Relaxed structures from a DFT study of these cases:
- an N dangling bond (backed by two Si) with added H near the interface of SiO2 on Si3N4
- an N dangling bond (backed by two Si) near the interface of SiO2 on Si3N4

They can include metastable forms and reference structures, such as a clean host or a free molecule. Learned potentials proposed many of the starting structures, and made any amorphous part.

A periodic cell (H10N81O75Si97, charge -1), relaxed in HSE06:
263
Lattice="11.3 0 0 0 11.3 0 0.0291 0.0511 25.4063" pbc="T T T"
O 6.3 10.138 0.139
Si 6.869 8.621 0.248
N 1.8 6.471 0.349
Si 3.2 9.715 0.323
O 10.484 10.596 0.346
O 9.013 5.884 0.369
N 10.712 7.847 0.399
Si 9.639 2.207 0.724
O 4.999 5.902 0.774
N 4.195 8.362 0.817
O 11.073 2.956 0.926
N 1.667 9.254 0.875
Si 1.138 2.028 1.075
Si 6.124 4.776 1.073
N 3.773 11.136 1.088
N 8.298 3.069 1.293
Si 3.475 3.827 1.331
Si 5.503 10.908 1.281
Si 10.012 6.63 1.416
N 6.269 1.03 1.62
O 2.551 2.544 1.68
N 5.086 3.495 1.71
N 6.621 7.947 1.826
N 9.277 0.855 1.87
N 11.219 5.529 2.008
Si 1.545 6.148 1.979
Si 10.627 11.042 1.962
Si 7.782 1.571 2.091
N 0.657 0.915 2.234
N 2.725 4.963 2.34
N 7.093 5.257 2.422
Si 5.04 8.422 2.377
Si 1.204 9.215 2.587
Si 5.52 2.147 2.72
Si 8.035 3.878 2.791
N 5.212 10.061 2.795
Si 7.386 6.894 2.94
N 9.121 7.054 2.882
N 10.957 9.723 2.883
Si 3.748 11.008 2.885
N 1.533 7.543 3.082
N 7.073 2.536 3.418
Si 10.976 4.635 3.453
H 3.461 7.176 3.511
N 2.394 10.167 3.516
N 4.305 1.262 3.633
N 0.871 3.44 3.747
N 9.489 3.853 3.729
N 4.4 7.5 3.688
Si 0.7 1.704 3.821
Si 2.376 4.245 3.846
H 9.708 1.821 4.063
N 10.468 1.317 4.484
Si 9.647 6.752 4.506
N 11.146 6.019 4.643
N 6.804 7.352 4.566
N 2.393 5.66 4.745
Si 1.333 6.924 4.711
N 1.95 1.144 4.907
N 3.427 3.522 4.993
Si 3.514 1.857 5.094
N 8.443 5.559 5.112
Si 5.225 7.197 5.147
Si 1.884 10.713 5.075
H 7.413 2.47 5.193
Si 9.031 4.025 5.441
N 0.327 10.415 5.688
Si 10.286 0.302 5.774
N 9.239 7.787 5.839
Si 7.774 6.841 5.907
N 8.053 2.724 5.958
Si 3.298 4.981 5.955
N 4.854 5.662 6.025
N 1.858 7.692 6.213
N 3.056 10.144 6.248
N 8.914 10.688 6.276
H 10.836 5.014 6.353
H 5.542 10.666 6.437
N 10.174 4.303 6.645
N 5.055 8.268 6.551
N 4.169 1.532 6.684
Si 3.346 8.525 6.791
Si 9.282 9.088 6.879
Si 4.264 11.13 6.969
N 10.719 0.843 7.329
N 2.284 5.166 7.381
Si 5.785 5.273 7.427
N 6.994 6.554 7.391
Si 0.352 10.638 7.382
Si 7.464 2.495 7.542
N 6.056 3.544 7.655
Si 1.834 6.79 7.734
N 7.683 9.166 7.738
Si 7.974 10.897 7.741
Si 6.319 8.135 7.835
N 6.793 0.873 7.919
N 10.749 9.283 7.952
Si 4.671 2.544 8.079
N 1.626 0.21 8.151
Si 10.251 3.797 8.232
N 0.582 3.156 8.277
N 3.163 7.693 8.328
Si 0.525 1.492 8.407
N 8.923 2.72 8.505
Si 1.955 4.061 8.629
N 4.209 10.846 8.703
N 3.262 3.084 8.884
N 4.905 5.542 8.852
N 0.59 6.949 8.943
Si 5.658 0.373 9.228
N 8.87 11.163 9.186
Si 0.237 8.601 9.291
Si 4.298 7.017 9.431
Si 2.591 10.97 9.431
N 5.617 8.147 9.458
Si 9.407 1.458 9.569
N 10.221 4.862 9.582
H 5.285 4.988 9.609
N 5.091 1.858 9.708
N 1.689 9.548 9.865
N 11.085 1.267 9.972
H 9.373 4.831 10.126
N 1.706 4.826 10.167
Si 0.247 5.739 10.195
N 6.46 10.655 10.3
Si 3.562 2.293 10.411
N 2.407 0.991 10.676
Si 8.046 11.185 10.669
Si 5.87 9.139 10.83
N 10.905 8.678 10.888
N 8.442 1.579 10.973
N 3.864 6.492 11.03
H 8.799 7.036 11.042
Si 2.928 5.022 11.343
Si 0.653 0.856 11.363
Si 1.172 9.209 11.457
N 3.668 3.475 11.71
N 11.17 6.249 11.838
Si 9.977 7.535 11.763
O 7.049 8.745 11.916
N 4.477 9.167 11.911
N 8.704 10.76 12.226
Si 3.766 7.635 12.309
N 0.946 10.672 12.272
N 2.04 8.016 12.399
Si 9.084 1.17 12.48
N 10.788 1.588 12.594
O 2.239 5.42 12.776
O 5.606 4.736 12.937
Si 1.156 6.616 12.927
Si 7.441 9.938 12.99
N 6.09 11.06 13.031
Si 4.525 3.533 13.248
N 9.614 8.164 13.316
Si 4.618 10.235 13.307
H 10.176 8.986 13.508
O 3.269 11.112 13.515
O 5.409 2.241 13.593
O 8.041 1.64 13.663
N 4.661 7.051 13.749
Si 1.707 10.741 13.787
Si 6.512 1.144 13.948
Si 6.013 5.963 13.909
O 7.46 6.753 13.889
Si 0.117 1.876 14.13
O 1.176 3.085 14.205
O 0.842 6.884 14.509
Si 8.416 7.943 14.514
O 0.941 0.569 14.616
O 3.595 3.729 14.611
N 7.575 9.443 14.642
O 1.515 9.428 14.677
N 4.857 9.544 14.893
O 10.253 2.139 15.197
Si 4.525 7.917 15.237
O 6.208 5.164 15.318
Si 2.242 3.29 15.42
O 6.4 0.531 15.462
Si 1.536 8.022 15.451
Si 6.292 10.193 15.622
O 3.055 7.631 15.821
O 9.114 7.76 15.957
O 2.422 1.878 16.251
O 5.634 7.395 16.327
O 1.534 4.369 16.456
Si 6.338 5.968 16.709
Si 10.247 1.982 16.796
O 10.507 5.797 16.833
O 0.832 8.24 16.879
O 8.76 1.543 17.168
Si 9.304 6.795 17.237
O 6.163 9.966 17.234
O 0.095 0.964 17.276
O 7.828 6.104 17.333
Si 1.7 0.894 17.378
Si 0.214 4.666 17.398
O 10.582 3.367 17.513
O 1.972 10.572 17.488
O 5.483 5.116 17.738
Si 1.228 9.246 18.103
O 4.698 2.788 18.388
Si 7.986 1.782 18.555
O 7.289 3.244 18.595
Si 5.848 10.765 18.617
O 6.846 0.697 18.703
O 2.28 1.565 18.734
Si 5.816 3.907 18.741
O 9.666 7.512 18.656
O 11.104 9.687 18.739
O 4.395 0.159 18.761
O 0.594 5.079 18.895
Si 3.842 1.637 19.142
O 2.109 8.393 19.188
Si 9.987 8.84 19.557
O 9.061 1.485 19.711
O 8.567 9.568 19.774
O 6.049 9.832 19.928
O 5.755 4.63 20.173
O 3.843 6.558 20.213
Si 0.747 4.96 20.499
Si 2.513 7.467 20.482
O 3.931 2.099 20.682
O 1.86 3.808 20.713
O 1.319 6.434 20.908
Si 7.38 9.831 20.863
Si 4.849 5.611 21.087
O 10.606 8.738 21.061
Si 8.983 0.978 21.248
O 10.665 4.531 21.279
Si 3.139 3.236 21.518
O 7.675 11.317 21.491
O 10.248 0.045 21.602
O 2.879 8.453 21.718
O 8.977 2.397 22.026
O 4.01 4.53 21.957
O 5.803 6.533 21.974
O 7.273 8.698 22.009
Si 10.843 9.946 22.159
O 1.123 10.248 22.365
Si 10.052 3.543 22.462
O 2.66 2.457 22.818
Si 6.815 7.394 22.89
O 11.298 2.681 22.991
Si 2.189 9.193 22.976
O 8.09 6.473 23.283
O 10.132 9.471 23.515
Si 1.411 2.941 23.697
O 9.329 4.326 23.676
O 1.458 4.62 23.737
O 1.277 8.126 23.785
O 3.677 6.537 24.007
O 3.22 9.814 24.067
Si 8.339 5.353 24.447
N 6.106 7.782 24.394
Si 2.536 5.505 24.591
H 9.54 1.783 24.754
O 1.502 1.891 24.919
O 6.927 4.747 25.012
Si 4.701 7.16 25.142
Si 9.959 9.278 25.119
O 3.34 4.228 25.186
O 8.434 8.871 25.334
Si 1.069 7.988 25.385

A periodic cell (H10N81O75Si97, charge +1), relaxed in HSE06:
263
Lattice="11.3 0 0 0 11.3 0 0.0291 0.0511 25.4063" pbc="T T T"
O 6.306 10.131 0.139
Si 6.869 8.611 0.241
N 1.802 6.464 0.344
Si 3.221 9.728 0.299
O 9.019 5.894 0.37
O 10.508 10.548 0.394
N 10.731 7.868 0.459
Si 9.649 2.243 0.696
O 4.998 5.916 0.795
N 4.191 8.361 0.81
N 1.686 9.257 0.884
O 11.085 2.965 0.959
Si 1.157 2.043 1.056
Si 6.131 4.79 1.072
N 3.783 11.142 1.09
N 8.303 3.077 1.278
Si 3.491 3.83 1.323
Si 5.515 10.898 1.279
Si 10.012 6.619 1.42
N 6.276 1.02 1.627
O 2.559 2.549 1.686
N 5.098 3.503 1.718
N 6.622 7.955 1.833
N 9.285 0.874 1.853
Si 10.638 11.124 1.927
N 11.219 5.525 2.019
Si 1.545 6.128 1.962
Si 7.785 1.581 2.072
N 0.678 0.915 2.226
N 2.732 4.962 2.341
N 7.111 5.265 2.428
Si 5.028 8.405 2.372
Si 1.322 9.182 2.574
Si 5.53 2.152 2.716
Si 8.041 3.878 2.778
N 5.203 10.044 2.803
Si 7.393 6.905 2.941
N 9.136 7.069 2.905
N 11.024 9.77 2.924
Si 3.769 11.028 2.879
N 1.507 7.538 3.075
N 7.088 2.537 3.407
Si 10.982 4.637 3.465
H 3.655 6.844 3.462
N 2.399 10.174 3.519
N 4.316 1.266 3.633
N 9.488 3.856 3.731
N 4.407 7.476 3.691
Si 0.72 1.71 3.821
N 0.873 3.439 3.76
Si 2.387 4.242 3.848
H 9.723 1.807 4.022
N 10.47 1.268 4.431
Si 9.669 6.761 4.531
N 6.831 7.315 4.583
N 2.419 5.665 4.734
N 11.164 6.019 4.651
Si 1.355 6.921 4.723
N 1.97 1.14 4.889
N 3.432 3.523 4.995
Si 3.54 1.863 5.104
Si 1.911 10.722 5.096
H 7.415 2.444 5.191
N 8.495 5.561 5.181
Si 5.24 7.181 5.162
Si 9.036 3.987 5.436
N 0.328 10.44 5.657
Si 10.263 0.307 5.769
N 9.249 7.804 5.845
Si 7.792 6.853 5.943
N 8.058 2.695 5.952
Si 3.305 4.983 5.964
N 4.865 5.656 6.029
N 1.859 7.706 6.206
N 3.073 10.144 6.24
H 10.87 4.967 6.332
N 8.912 10.693 6.283
H 5.55 10.658 6.432
N 5.068 8.268 6.542
N 10.204 4.26 6.624
N 4.179 1.531 6.682
Si 3.359 8.52 6.792
Si 9.278 9.094 6.906
Si 4.281 11.132 6.977
N 10.74 0.854 7.293
N 2.271 5.171 7.366
Si 5.79 5.27 7.443
N 6.998 6.556 7.407
Si 0.353 10.63 7.378
Si 7.458 2.485 7.546
N 6.062 3.542 7.65
Si 1.829 6.797 7.737
N 7.685 9.167 7.74
Si 7.964 10.901 7.76
N 6.783 0.873 7.917
Si 6.32 8.136 7.859
N 10.753 9.288 7.941
N 1.624 0.206 8.131
Si 4.673 2.547 8.09
Si 10.245 3.797 8.244
N 0.577 3.16 8.263
N 3.17 7.69 8.317
Si 0.531 1.494 8.417
N 8.927 2.711 8.493
Si 1.958 4.074 8.63
N 4.204 10.847 8.699
N 3.255 3.084 8.871
N 4.899 5.54 8.855
N 0.582 6.957 8.929
Si 5.651 0.373 9.242
N 8.872 11.174 9.187
Si 0.236 8.606 9.299
Si 4.296 7.016 9.445
Si 2.584 10.971 9.433
N 5.613 8.148 9.462
Si 9.391 1.471 9.595
N 10.211 4.876 9.566
H 5.267 4.984 9.618
N 5.083 1.862 9.707
N 1.682 9.551 9.854
N 11.078 1.27 9.959
H 9.359 4.864 10.107
N 1.698 4.833 10.156
Si 0.241 5.751 10.197
N 6.465 10.647 10.286
Si 3.553 2.302 10.416
N 2.39 1.001 10.652
Si 8.043 11.183 10.682
Si 5.867 9.139 10.847
N 10.898 8.684 10.882
N 8.428 1.584 10.981
N 3.853 6.493 11.028
H 8.792 7.045 11.027
Si 0.64 0.858 11.375
Si 2.918 5.024 11.351
Si 1.169 9.211 11.46
N 3.657 3.478 11.705
N 11.161 6.258 11.827
Si 9.961 7.543 11.765
O 7.056 8.75 11.911
N 4.471 9.169 11.905
N 8.704 10.764 12.228
Si 3.761 7.637 12.317
N 0.946 10.677 12.263
N 2.032 8.015 12.386
Si 9.076 1.176 12.495
N 10.783 1.598 12.584
O 2.219 5.419 12.771
O 5.591 4.741 12.93
Si 1.144 6.621 12.93
Si 7.441 9.938 13.002
N 6.09 11.06 13.02
Si 4.519 3.535 13.256
N 9.6 8.168 13.313
Si 4.616 10.239 13.311
H 10.184 8.969 13.53
O 3.265 11.117 13.498
O 5.4 2.237 13.575
O 8.031 1.644 13.666
N 4.649 7.054 13.746
Si 1.706 10.746 13.789
Si 6.501 1.145 13.949
Si 6.004 5.963 13.912
O 7.447 6.757 13.88
Si 0.112 1.887 14.131
O 1.171 3.092 14.198
O 0.828 6.893 14.504
Si 8.405 7.939 14.52
O 0.931 0.573 14.603
O 3.586 3.731 14.607
N 7.567 9.442 14.646
O 1.509 9.427 14.663
N 4.85 9.545 14.889
O 10.241 2.139 15.188
Si 4.514 7.919 15.24
O 6.197 5.163 15.316
Si 2.234 3.292 15.422
O 6.387 0.529 15.458
Si 1.525 8.028 15.455
Si 6.283 10.191 15.629
O 3.044 7.633 15.818
O 9.112 7.758 15.955
O 2.411 1.877 16.244
O 5.629 7.397 16.32
O 1.526 4.372 16.453
Si 6.33 5.969 16.709
Si 10.236 1.981 16.791
O 10.503 5.803 16.838
O 0.819 8.25 16.879
O 8.752 1.537 17.167
Si 9.297 6.794 17.239
O 6.153 9.964 17.237
O 0.086 0.963 17.265
O 7.82 6.106 17.33
Si 1.69 0.898 17.376
Si 0.206 4.665 17.395
O 10.573 3.366 17.506
O 1.966 10.577 17.487
O 5.473 5.123 17.741
Si 1.22 9.253 18.103
O 4.688 2.79 18.38
Si 7.975 1.782 18.551
O 7.28 3.244 18.589
Si 5.836 10.766 18.617
O 6.84 0.693 18.711
O 2.269 1.572 18.732
Si 5.807 3.906 18.733
O 9.654 7.517 18.658
O 4.383 0.159 18.759
O 11.101 9.691 18.753
O 0.588 5.073 18.895
Si 3.833 1.639 19.132
O 2.102 8.396 19.187
Si 9.975 8.844 19.554
O 9.047 1.494 19.716
O 8.56 9.579 19.781
O 6.034 9.831 19.931
O 5.745 4.621 20.173
O 3.843 6.564 20.217
Si 0.738 4.962 20.494
Si 2.507 7.465 20.471
O 3.925 2.101 20.675
O 1.839 3.804 20.734
O 1.315 6.434 20.912
Si 7.366 9.84 20.857
Si 4.843 5.605 21.079
O 10.587 8.745 21.07
Si 8.959 0.987 21.247
O 10.655 4.541 21.288
Si 3.138 3.235 21.508
O 7.657 11.321 21.501
O 10.226 0.061 21.629
O 2.867 8.45 21.72
O 8.956 2.404 22.038
O 3.997 4.535 21.961
O 5.8 6.518 21.986
O 7.265 8.707 22.014
Si 10.827 9.958 22.147
O 1.107 10.26 22.376
Si 10.039 3.546 22.45
O 2.665 2.455 22.818
Si 6.815 7.394 22.869
O 11.279 2.676 22.995
Si 2.179 9.203 22.957
O 8.098 6.489 23.288
O 10.139 9.477 23.53
Si 1.403 2.933 23.667
O 9.334 4.321 23.694
O 1.45 4.611 23.751
O 1.272 8.143 23.797
O 3.677 6.537 24.008
O 3.211 9.823 24.062
Si 8.344 5.36 24.434
N 6.114 7.773 24.395
Si 2.542 5.493 24.572
H 9.579 1.785 24.738
O 1.494 1.89 24.91
O 6.932 4.764 25.022
Si 4.707 7.154 25.129
Si 9.958 9.256 25.11
O 3.357 4.232 25.186
Si 1.079 7.979 25.382
O 8.444 8.866 25.375
